Relaxed surfaces of KSc12Mg12B42 (P-62m)

Miller indices refer to the conventional cell with roughly a = 5.4 Å, c = 31.3 Å. A slab's termination, or an adsorbate's site, needn't be the most stable one. Unless it was free, the lattice is the bulk crystal's, which may come from another functional.

A (10-10) slab (210 B, 5 K, 60 Mg and 60 Sc atoms), relaxed in r2SCAN+rVV10:
335
Lattice="5.4033 0 0 0 31.2832 0 0 0 37.4023" pbc="T T F"
Mg 1.81 11.886 7.539
Mg 1.81 19.397 7.539
Sc 1.809 1.799 7.659
Mg 1.809 5.274 7.732
Sc 1.81 8.719 7.701
Sc 1.81 22.564 7.701
Mg 1.809 26.009 7.732
Sc 1.809 29.485 7.659
B 3.7 0 7.903
B 5.322 0 7.903
B 3.707 10.585 7.93
B 5.316 10.585 7.93
B 3.707 20.698 7.93
B 5.316 20.698 7.93
B 3.719 3.544 7.964
B 5.303 3.544 7.964
B 3.72 6.997 7.982
B 5.302 6.997 7.982
B 3.72 24.286 7.982
B 5.302 24.286 7.982
B 3.719 27.739 7.964
B 5.303 27.739 7.964
B 0.93 0 9.299
B 2.688 0 9.299
B 0.926 3.479 9.319
B 2.693 3.479 9.319
B 0.924 7.052 9.344
B 2.695 7.052 9.344
B 0.933 10.45 9.332
B 2.687 10.449 9.332
B 0.933 20.833 9.332
B 2.687 20.834 9.332
B 0.924 24.231 9.344
B 2.695 24.231 9.344
B 0.926 27.804 9.319
B 2.693 27.804 9.319
Sc 4.511 1.74 9.358
Mg 4.511 5.266 9.401
Sc 4.511 8.805 9.379
Mg 4.512 12.268 9.358
Mg 4.512 19.016 9.358
Sc 4.511 22.478 9.379
Mg 4.511 26.018 9.401
Sc 4.511 29.543 9.358
K 1.929 15.642 9.659
B 0.01 0 10.906
B 3.608 0 10.906
Sc 1.809 1.772 10.877
B 3.623 3.483 10.909
B 5.399 3.483 10.909
Mg 1.809 5.261 10.917
B 3.622 7.04 10.925
B 5.4 7.04 10.925
Sc 1.809 8.757 10.911
B 0.002 10.49 10.917
B 3.617 10.491 10.917
Mg 1.808 12.152 10.855
Mg 1.808 19.131 10.855
B 0.002 20.793 10.917
B 3.617 20.792 10.917
Sc 1.809 22.526 10.911
B 3.622 24.243 10.925
B 5.4 24.243 10.925
Mg 1.809 26.022 10.917
B 3.623 27.8 10.909
B 5.399 27.8 10.909
Sc 1.809 29.511 10.877
B 0.917 0 12.458
B 2.702 0 12.458
Sc 4.511 1.768 12.457
B 0.912 3.487 12.456
B 2.706 3.487 12.456
Mg 4.511 5.26 12.47
B 0.911 7.034 12.471
B 2.708 7.034 12.471
Sc 4.511 8.775 12.481
B 0.911 10.507 12.462
B 2.707 10.508 12.462
Mg 4.512 12.186 12.452
Mg 4.512 19.097 12.452
B 0.911 20.777 12.462
B 2.707 20.775 12.462
Sc 4.511 22.508 12.481
B 0.911 24.25 12.471
B 2.708 24.249 12.471
Mg 4.511 26.023 12.47
B 0.912 27.796 12.456
B 2.706 27.796 12.456
Sc 4.511 29.516 12.457
B 0.008 0 14.018
B 3.61 0 14.018
Sc 1.809 1.781 14.022
B 0.008 3.489 14.015
B 3.611 3.489 14.015
Mg 1.809 5.26 14.029
B 0.009 7.035 14.027
B 3.609 7.034 14.027
Sc 1.809 8.778 14.023
B 0.007 10.498 14.027
B 3.612 10.499 14.027
Mg 1.811 12.197 14.024
Mg 1.811 19.086 14.024
B 0.007 20.785 14.027
B 3.612 20.784 14.027
Sc 1.809 22.505 14.023
B 0.009 24.249 14.027
B 3.609 24.249 14.027
Mg 1.809 26.024 14.029
B 0.008 27.794 14.015
B 3.611 27.794 14.015
Sc 1.809 29.502 14.022
K 4.984 15.642 14.219
B 0.907 0 15.581
B 2.711 0 15.581
Sc 4.511 1.78 15.576
B 0.908 3.489 15.578
B 2.711 3.489 15.578
Mg 4.511 5.261 15.583
B 0.909 7.033 15.583
B 2.71 7.033 15.583
Sc 4.511 8.765 15.585
B 0.909 10.496 15.583
B 2.708 10.496 15.583
Mg 4.508 12.161 15.593
Mg 4.508 19.122 15.593
B 0.909 20.787 15.583
B 2.708 20.787 15.583
Sc 4.511 22.518 15.585
B 0.909 24.25 15.583
B 2.71 24.251 15.583
Mg 4.511 26.022 15.583
B 0.908 27.794 15.578
B 2.711 27.794 15.578
Sc 4.511 29.503 15.576
B 0.009 0 17.139
B 3.61 0 17.139
Sc 1.809 1.78 17.138
B 0.007 3.492 17.141
B 3.611 3.492 17.141
Mg 1.809 5.261 17.142
B 0.011 7.032 17.142
B 3.607 7.032 17.142
Sc 1.809 8.767 17.147
B 0.008 10.489 17.143
B 3.61 10.488 17.143
Mg 1.808 12.17 17.141
Mg 1.808 19.114 17.141
B 0.008 20.794 17.143
B 3.61 20.795 17.143
Sc 1.809 22.516 17.147
B 0.011 24.251 17.142
B 3.607 24.251 17.142
Mg 1.809 26.022 17.142
B 0.007 27.791 17.141
B 3.611 27.791 17.141
Sc 1.809 29.503 17.138
B 0.908 0 18.701
B 2.71 0 18.701
Sc 4.511 1.778 18.701
B 0.906 3.491 18.701
B 2.712 3.491 18.701
Mg 4.511 5.261 18.701
B 0.904 7.032 18.701
B 2.715 7.032 18.701
Sc 4.511 8.765 18.701
B 0.905 10.489 18.701
B 2.713 10.487 18.701
Mg 4.513 12.182 18.701
K 2.393 15.642 18.701
Mg 4.513 19.101 18.701
B 0.905 20.794 18.701
B 2.713 20.796 18.701
Sc 4.511 22.518 18.701
B 0.904 24.251 18.701
B 2.715 24.251 18.701
Mg 4.511 26.022 18.701
B 0.906 27.792 18.701
B 2.712 27.792 18.701
Sc 4.511 29.506 18.701
B 0.009 0 20.263
B 3.61 0 20.263
Sc 1.809 1.78 20.265
B 0.007 3.492 20.261
B 3.611 3.492 20.261
Mg 1.809 5.261 20.261
B 0.011 7.032 20.26
B 3.607 7.032 20.26
Sc 1.809 8.767 20.256
B 0.008 10.489 20.259
B 3.61 10.488 20.259
Mg 1.808 12.17 20.261
Mg 1.808 19.114 20.261
B 0.008 20.794 20.259
B 3.61 20.795 20.259
Sc 1.809 22.516 20.256
B 0.011 24.251 20.26
B 3.607 24.251 20.26
Mg 1.809 26.022 20.261
B 0.007 27.791 20.261
B 3.611 27.791 20.261
Sc 1.809 29.503 20.265
B 0.907 0 21.821
B 2.711 0 21.821
Sc 4.511 1.78 21.827
B 0.908 3.489 21.825
B 2.711 3.489 21.825
Mg 4.511 5.261 21.819
B 0.909 7.033 21.819
B 2.71 7.033 21.819
Sc 4.511 8.765 21.817
B 0.909 10.496 21.819
B 2.708 10.496 21.819
Mg 4.508 12.161 21.81
Mg 4.508 19.122 21.81
B 0.909 20.787 21.819
B 2.708 20.787 21.819
Sc 4.511 22.518 21.817
B 0.909 24.25 21.819
B 2.71 24.251 21.819
Mg 4.511 26.022 21.819
B 0.908 27.794 21.825
B 2.711 27.794 21.825
Sc 4.511 29.503 21.827
K 4.984 15.642 23.183
B 0.008 0 23.385
B 3.61 0 23.385
Sc 1.809 1.781 23.38
B 0.008 3.489 23.387
B 3.611 3.489 23.387
Mg 1.809 5.26 23.373
B 0.009 7.035 23.375
B 3.609 7.034 23.375
Sc 1.809 8.778 23.38
B 0.007 10.498 23.376
B 3.612 10.499 23.376
Mg 1.811 12.197 23.378
Mg 1.811 19.086 23.378
B 0.007 20.785 23.376
B 3.612 20.784 23.376
Sc 1.809 22.505 23.38
B 0.009 24.249 23.375
B 3.609 24.249 23.375
Mg 1.809 26.024 23.373
B 0.008 27.794 23.387
B 3.611 27.794 23.387
Sc 1.809 29.502 23.38
B 0.917 0 24.945
B 2.702 0 24.945
Sc 4.511 1.768 24.945
B 0.912 3.487 24.946
B 2.706 3.487 24.946
Mg 4.511 5.26 24.933
B 0.911 7.034 24.931
B 2.708 7.034 24.931
Sc 4.511 8.775 24.922
B 0.911 10.507 24.94
B 2.707 10.508 24.94
B 0.911 20.777 24.94
B 2.707 20.775 24.94
Sc 4.511 22.508 24.922
B 0.911 24.25 24.931
B 2.708 24.249 24.931
Mg 4.511 26.023 24.933
B 0.912 27.796 24.946
B 2.706 27.796 24.946
Sc 4.511 29.516 24.945
Mg 4.512 12.186 24.95
Mg 4.512 19.097 24.95
B 0.01 0 26.496
B 3.608 0 26.496
Sc 1.809 1.772 26.525
B 3.623 3.483 26.493
B 5.399 3.483 26.493
Mg 1.809 5.261 26.485
B 3.622 7.04 26.477
B 5.4 7.04 26.477
Sc 1.809 8.757 26.491
B 0.002 10.49 26.485
B 3.617 10.491 26.485
Mg 1.808 12.152 26.547
Mg 1.808 19.131 26.547
B 0.002 20.793 26.485
B 3.617 20.792 26.485
Sc 1.809 22.526 26.491
B 3.622 24.243 26.477
B 5.4 24.243 26.477
Mg 1.809 26.022 26.485
B 3.623 27.8 26.493
B 5.399 27.8 26.493
Sc 1.809 29.511 26.525
K 1.929 15.642 27.743
Sc 4.511 1.74 28.044
Mg 4.511 5.266 28.001
Sc 4.511 8.805 28.023
Mg 4.512 12.268 28.044
Mg 4.512 19.016 28.044
Sc 4.511 22.478 28.023
Mg 4.511 26.018 28.001
Sc 4.511 29.543 28.044
B 0.93 0 28.104
B 2.688 0 28.104
B 0.926 3.479 28.084
B 2.693 3.479 28.084
B 0.924 7.052 28.058
B 2.695 7.052 28.058
B 0.933 10.45 28.07
B 2.687 10.449 28.07
B 0.933 20.833 28.07
B 2.687 20.834 28.07
B 0.924 24.231 28.058
B 2.695 24.231 28.058
B 0.926 27.804 28.084
B 2.693 27.804 28.084
B 3.719 3.544 29.438
B 5.303 3.544 29.438
B 3.72 6.997 29.42
B 5.302 6.997 29.42
B 3.72 24.286 29.42
B 5.302 24.286 29.42
B 3.719 27.739 29.438
B 5.303 27.739 29.438
B 3.7 0 29.499
B 5.322 0 29.499
B 3.707 10.585 29.472
B 5.316 10.585 29.472
B 3.707 20.698 29.472
B 5.316 20.698 29.472
Sc 1.809 1.799 29.744
Mg 1.809 5.274 29.67
Sc 1.81 8.719 29.701
Sc 1.81 22.564 29.701
Mg 1.809 26.009 29.67
Sc 1.809 29.485 29.744
Mg 1.81 11.886 29.863
Mg 1.81 19.397 29.863

A (10-13) slab (126 B, 3 K, 36 Mg and 36 Sc atoms), relaxed in r2SCAN+rVV10 with the first 67 atoms held:
201
Lattice="5.4033 0 0 2.7016 34.2886 0 0 0 27.7161" pbc="T T F"
B 2.702 18.937 12.049
B 6.304 18.937 12.049
B 3.602 0.025 12.111
B 5.403 0.025 12.111
B 0.901 3.816 12.102
B 2.702 3.813 12.101
B 3.603 15.146 12.058
B 5.403 15.149 12.059
B 3.602 22.803 12.075
B 5.403 22.803 12.075
B 2.702 26.625 12.08
B 6.304 26.625 12.08
B 3.602 30.447 12.085
B 5.403 30.447 12.085
Sc 1.801 1.607 12.821
Mg 4.506 5.348 12.79
Mg 4.501 12.974 12.796
Sc 1.801 16.716 12.762
Mg 4.503 20.55 12.773
Sc 7.204 24.364 12.775
Sc 4.503 28.248 12.808
Mg 7.204 32.063 12.81
B 3.602 3.177 13.525
B 5.403 3.178 13.526
B 2.702 14.507 13.48
B 6.304 14.508 13.48
B 3.602 18.299 13.472
B 5.403 18.298 13.472
B 2.702 22.165 13.498
B 6.304 22.165 13.498
B 3.602 25.987 13.503
B 5.403 25.987 13.503
B 2.702 29.809 13.508
B 6.304 29.809 13.508
B 3.602 33.675 13.534
B 5.403 33.675 13.534
Sc 4.503 0.969 14.244
Mg 1.8 4.708 14.215
K 2.702 8.523 14.215
Mg 1.8 12.338 14.214
Sc 4.503 16.078 14.186
Mg 1.801 19.911 14.196
Sc 4.503 23.725 14.198
Sc 7.204 27.61 14.231
Mg 4.503 31.424 14.233
B 0.9 2.538 14.949
B 2.702 2.54 14.949
B 3.602 13.869 14.904
B 5.403 13.868 14.903
B 2.702 17.66 14.895
B 6.304 17.66 14.895
B 3.602 21.526 14.921
B 5.403 21.526 14.921
B 2.702 25.348 14.926
B 6.304 25.348 14.926
B 3.602 29.17 14.932
B 5.403 29.17 14.932
B 2.702 33.037 14.957
B 6.304 33.036 14.957
Mg 4.501 4.072 15.634
Mg 4.506 11.698 15.639
Sc 1.801 15.439 15.608
Mg 4.503 19.272 15.619
Sc 7.204 23.087 15.621
Sc 1.801 0.33 15.667
Sc 4.503 26.971 15.654
Mg 7.204 30.785 15.656
Mg 1.796 4.182 7.212
B 3.719 5.556 8.01
B 5.273 5.564 8.02
B 2.566 16.798 7.983
B 6.439 16.8 7.982
B 2.57 24.473 8.033
B 6.436 24.473 8.033
B 3.739 28.392 8.046
B 5.266 28.392 8.047
B 1.025 1.835 8.059
B 2.573 1.824 8.067
B 3.734 20.714 8.061
B 5.272 20.713 8.061
B 2.57 32.293 8.101
B 6.434 32.293 8.101
Sc 4.503 18.436 8.306
Sc 4.503 26.151 8.349
Mg 1.801 22.319 8.438
Sc 7.204 30.037 8.368
Sc 4.5 3.344 8.465
Mg 4.499 33.909 8.452
Mg 1.797 14.717 8.572
B 0.911 5.103 9.234
B 2.683 5.097 9.233
B 3.617 16.349 9.201
B 5.389 16.351 9.202
B 2.688 20.159 9.165
B 6.317 20.159 9.165
B 3.609 24.067 9.247
B 5.396 24.067 9.247
B 2.69 27.912 9.224
B 6.316 27.912 9.224
B 3.615 31.727 9.211
B 5.389 31.727 9.211
B 3.614 1.3 9.289
B 5.394 1.302 9.291
Mg 4.478 6.637 9.929
Sc 1.801 18.011 9.94
Sc 7.204 25.71 9.948
Mg 4.507 14.191 9.955
Mg 4.503 21.852 9.981
Sc 4.503 29.568 9.984
Mg 7.204 33.38 10.031
Sc 1.799 2.95 10.064
K 1.319 10.126 10.184
B 2.694 15.748 10.643
B 6.312 15.751 10.644
B 3.621 19.545 10.613
B 5.385 19.545 10.614
B 3.617 27.246 10.648
B 5.388 27.246 10.648
B 0.917 0.651 10.684
B 2.684 0.651 10.684
B 3.618 4.456 10.669
B 5.382 4.459 10.669
B 2.689 23.409 10.656
B 6.317 23.409 10.656
B 2.683 31.078 10.655
B 6.322 31.078 10.655
Mg 1.797 6.026 11.335
Sc 4.503 17.342 11.316
Sc 4.503 25.009 11.338
Sc 7.204 28.867 11.343
Sc 4.503 2.243 11.405
Mg 1.802 13.601 11.38
Mg 1.801 21.177 11.36
Mg 4.503 32.698 11.394
B 3.61 17.062 16.301
B 5.395 17.062 16.301
B 3.608 1.888 16.378
B 5.398 1.884 16.377
B 2.694 13.28 16.363
B 6.313 13.277 16.361
B 2.688 20.896 16.356
B 6.318 20.896 16.356
B 3.613 24.729 16.351
B 5.393 24.729 16.351
B 2.691 28.537 16.353
B 6.315 28.537 16.353
B 3.613 32.38 16.369
B 5.393 32.38 16.369
Sc 4.503 14.837 16.99
Mg 1.801 18.656 16.994
Sc 4.503 22.457 17.039
Sc 7.204 26.294 17.035
Mg 4.503 30.115 17.021
Mg 1.799 3.375 17.138
Mg 1.804 11.094 17.094
Sc 7.204 33.942 17.056
B 2.697 16.44 17.704
B 6.309 16.44 17.704
B 0.895 1.199 17.797
B 2.708 1.202 17.799
B 3.611 12.722 17.806
B 5.395 12.72 17.805
B 3.615 20.293 17.797
B 5.39 20.293 17.797
B 2.71 24.098 17.783
B 6.296 24.098 17.783
B 3.607 27.865 17.754
B 5.398 27.865 17.754
B 2.688 31.758 17.8
B 6.317 31.758 17.8
K 5.082 6.892 18.341
Sc 1.802 14.32 18.523
Mg 4.503 18.06 18.517
Sc 1.801 21.907 18.538
Sc 4.503 33.318 18.534
Mg 4.509 2.654 18.566
Sc 4.503 25.716 18.565
Mg 7.204 29.487 18.57
Mg 4.503 10.658 18.893
B 3.657 0.491 19.146
B 5.349 0.489 19.145
B 0.979 12.117 19.127
B 2.625 12.113 19.128
B 3.674 15.836 19.061
B 5.333 15.837 19.061
B 2.602 19.655 19.086
B 6.404 19.656 19.086
B 3.658 23.417 19.125
B 5.347 23.417 19.125
B 2.627 27.234 19.111
B 6.379 27.234 19.111
B 3.696 31.083 19.097
B 5.31 31.083 19.097
Mg 1.801 17.294 19.785
Mg 4.503 28.746 19.815
Sc 4.504 13.635 19.894
Sc 4.503 21.188 19.882
Sc 7.204 24.945 19.915
Sc 7.205 32.567 19.909
Mg 1.802 10.059 19.987
Mg 1.8 1.47 20.09

A (11-21) slab (168 B, 4 K, 48 Mg and 48 Sc atoms), relaxed in r2SCAN+rVV10 with the first 125 atoms held:
268
Lattice="9.3588 0 0 4.6794 31.3996 0 0 0 28.7303" pbc="T T F"
B 3.12 6.536 11.978
B 6.239 6.536 11.978
B 9.359 6.536 11.978
B 6.239 27.381 11.971
B 9.359 27.381 11.971
B 12.478 27.381 11.971
Mg 4.679 18.663 12.125
Mg 7.796 18.663 12.12
Mg 10.921 18.663 12.12
B 3.12 9.979 12.276
B 6.239 9.979 12.276
B 9.359 9.976 12.275
B 6.239 30.857 12.271
B 9.359 30.857 12.271
B 12.478 30.857 12.271
Sc 4.679 22.051 12.414
Sc 7.799 22.051 12.414
Sc 10.919 22.051 12.414
B 1.56 2.934 12.571
B 4.679 2.934 12.571
B 7.799 2.934 12.571
K 9.359 15.119 12.719
Mg 4.679 25.54 12.716
Mg 7.799 25.54 12.715
Mg 10.919 25.54 12.715
B 1.56 6.458 12.875
B 4.679 6.458 12.875
B 7.799 6.458 12.875
Sc 4.679 29.007 13.015
Sc 7.799 29.007 13.015
Sc 10.919 29.007 13.015
B 1.559 9.901 13.172
B 4.679 9.901 13.173
B 7.799 9.901 13.172
B 3.12 20.258 13.163
B 6.239 20.258 13.163
B 9.359 20.262 13.164
Sc 3.12 1.152 13.321
Sc 6.239 1.152 13.321
Sc 9.359 1.152 13.321
B 6.239 23.702 13.461
B 9.359 23.701 13.461
B 12.478 23.702 13.461
Mg 3.12 4.62 13.621
Mg 6.239 4.62 13.621
Mg 9.359 4.62 13.621
B 6.239 27.226 13.765
B 9.359 27.226 13.765
B 12.478 27.226 13.765
Sc 3.119 8.109 13.922
Sc 6.239 8.109 13.922
Sc 9.359 8.109 13.922
B 4.679 20.182 14.061
B 7.799 20.182 14.06
B 10.918 20.182 14.06
B 6.239 30.702 14.065
B 9.359 30.702 14.065
B 12.478 30.702 14.065
Mg 3.117 11.497 14.213
Mg 6.242 11.497 14.213
Mg 9.359 11.496 14.217
B 1.56 2.779 14.365
B 4.679 2.779 14.365
B 7.799 2.779 14.365
B 4.679 23.624 14.358
B 7.799 23.624 14.358
B 10.919 23.624 14.358
B 1.56 6.303 14.67
B 4.679 6.304 14.67
B 7.799 6.303 14.67
B 4.679 27.149 14.662
B 7.799 27.149 14.662
B 10.919 27.149 14.662
Mg 3.117 18.431 14.812
Mg 6.242 18.431 14.812
Mg 9.359 18.431 14.816
B 1.56 9.747 14.967
B 4.679 9.743 14.967
B 7.799 9.747 14.967
B 4.679 30.625 14.962
B 7.799 30.625 14.962
B 10.919 30.625 14.962
Sc 6.239 21.819 15.106
Sc 9.359 21.819 15.106
Sc 12.478 21.819 15.106
B 3.12 2.701 15.263
B 6.239 2.701 15.263
B 9.359 2.701 15.263
K 4.679 14.886 15.411
Mg 6.239 25.307 15.407
Mg 9.359 25.307 15.407
Mg 12.478 25.307 15.407
B 3.12 6.226 15.567
B 6.239 6.226 15.567
B 9.359 6.226 15.567
Sc 6.239 28.775 15.707
Sc 9.359 28.775 15.707
Sc 12.478 28.775 15.707
B 3.12 9.668 15.864
B 6.239 9.668 15.864
B 9.359 9.668 15.865
B 4.679 20.029 15.855
B 7.799 20.026 15.855
B 10.919 20.026 15.855
Sc 1.56 0.92 16.013
Sc 4.679 0.92 16.013
Sc 7.799 0.92 16.013
B 4.679 23.469 16.152
B 7.799 23.469 16.152
B 10.919 23.469 16.152
Mg 1.56 4.388 16.312
Mg 4.679 4.388 16.312
Mg 7.799 4.388 16.312
B 4.679 26.994 16.457
B 7.799 26.994 16.457
B 10.919 26.994 16.457
Sc 1.56 7.876 16.613
Sc 4.679 7.876 16.614
Sc 7.799 7.876 16.613
B 3.12 19.949 16.752
B 6.239 19.949 16.752
B 9.359 19.949 16.753
B 4.679 30.47 16.757
B 7.799 30.47 16.757
B 10.919 30.47 16.757
B 9.359 20.529 8.186
B 3.12 20.554 8.177
B 6.239 20.554 8.177
B 4.679 20.574 8.588
B 7.798 20.552 8.594
B 10.919 20.552 8.594
Mg 3.13 18.697 9.531
Mg 6.229 18.697 9.531
Mg 9.359 18.668 9.554
Sc 9.359 22.447 9.714
Sc 6.239 22.453 9.716
Sc 12.478 22.453 9.716
B 1.559 10.329 10.004
B 4.679 10.347 10.007
B 7.799 10.329 10.004
Mg 6.239 25.796 10.108
Mg 9.359 25.796 10.107
Mg 12.478 25.796 10.108
B 9.359 10.245 10.41
B 3.119 10.251 10.412
B 6.24 10.251 10.412
Sc 6.239 29.225 10.361
Sc 9.359 29.226 10.362
Sc 12.478 29.225 10.361
K 4.679 15.258 10.499
B 4.679 20.534 10.476
B 7.799 20.525 10.478
B 10.918 20.525 10.478
Sc 1.56 1.392 10.67
Sc 4.679 1.393 10.669
Sc 7.799 1.392 10.67
B 4.679 23.929 10.837
B 7.8 23.928 10.836
B 10.918 23.928 10.836
Mg 1.56 4.817 11.003
Mg 4.679 4.818 11.003
Mg 7.799 4.817 11.003
B 4.679 27.501 11.119
B 7.799 27.501 11.119
B 10.918 27.501 11.119
Sc 1.559 8.203 11.193
Sc 4.679 8.207 11.191
Sc 7.799 8.203 11.193
B 3.12 20.454 11.338
B 6.238 20.454 11.338
B 9.359 20.456 11.339
B 4.679 30.933 11.403
B 7.799 30.932 11.403
B 10.919 30.932 11.403
Mg 7.789 11.937 11.642
Mg 10.929 11.937 11.642
B 3.12 2.963 11.711
B 6.239 2.963 11.711
B 9.359 2.963 11.711
Mg 4.679 11.908 11.701
B 6.239 23.881 11.688
B 9.359 23.881 11.688
B 12.478 23.881 11.688
Mg 4.679 11.324 16.85
Mg 7.798 11.332 16.852
Mg 10.919 11.332 16.852
B 6.239 23.33 17.03
B 9.359 23.33 17.03
B 12.478 23.33 17.03
B 3.12 2.573 17.063
B 6.239 2.573 17.063
B 9.359 2.573 17.063
B 6.239 26.902 17.332
B 9.359 26.902 17.332
B 12.478 26.902 17.332
B 3.12 6.149 17.412
B 6.239 6.149 17.412
B 9.359 6.149 17.412
Mg 4.679 18.218 17.514
Mg 7.796 18.218 17.515
Mg 10.921 18.218 17.515
B 3.119 9.572 17.621
B 6.24 9.572 17.621
B 9.359 9.568 17.619
B 6.239 30.401 17.652
B 9.359 30.401 17.652
B 12.478 30.401 17.652
Sc 4.679 21.415 17.793
Sc 7.799 21.414 17.794
Sc 10.918 21.414 17.794
B 1.56 2.517 17.937
B 4.679 2.518 17.937
B 7.799 2.517 17.937
K 9.359 14.691 18.046
Mg 4.679 25.038 17.983
Mg 7.799 25.038 17.983
Mg 10.918 25.038 17.983
B 1.56 6.119 18.289
B 4.679 6.12 18.289
B 7.798 6.119 18.289
Sc 4.679 28.561 18.368
Sc 7.799 28.561 18.368
Sc 10.919 28.561 18.368
B 1.56 9.511 18.463
B 4.679 9.526 18.469
B 7.799 9.511 18.463
Sc 3.12 0.698 18.671
Sc 6.239 0.698 18.671
Sc 9.359 0.698 18.671
Mg 3.12 4.265 18.922
Mg 6.239 4.265 18.922
Mg 9.359 4.265 18.922
B 6.239 23.165 18.927
B 9.359 23.164 18.928
B 12.478 23.165 18.927
B 6.239 26.667 19.21
B 9.359 26.666 19.21
B 12.478 26.667 19.21
Sc 3.119 7.91 19.332
Sc 6.24 7.91 19.332
Sc 9.359 7.904 19.328
B 4.679 23.193 19.372
B 7.799 23.193 19.372
B 10.919 23.193 19.372
Mg 3.107 11.118 19.513
Mg 6.252 11.118 19.513
Mg 9.359 11.084 19.533
B 6.239 30.242 19.552
B 9.359 30.241 19.552
B 12.478 30.242 19.552
B 4.679 26.569 19.664
B 7.799 26.569 19.664
B 10.919 26.569 19.664
B 1.56 2.433 19.826
B 4.679 2.433 19.826
B 7.799 2.433 19.826
B 4.679 30.199 20.037
B 7.799 30.199 20.037
B 10.919 30.199 20.037
B 1.56 5.977 20.169
B 4.679 5.979 20.169
B 7.799 5.977 20.169
B 3.12 2.448 20.287
B 6.239 2.448 20.287
B 9.359 2.448 20.287
B 3.12 5.882 20.597
B 6.239 5.882 20.597
B 9.359 5.88 20.598
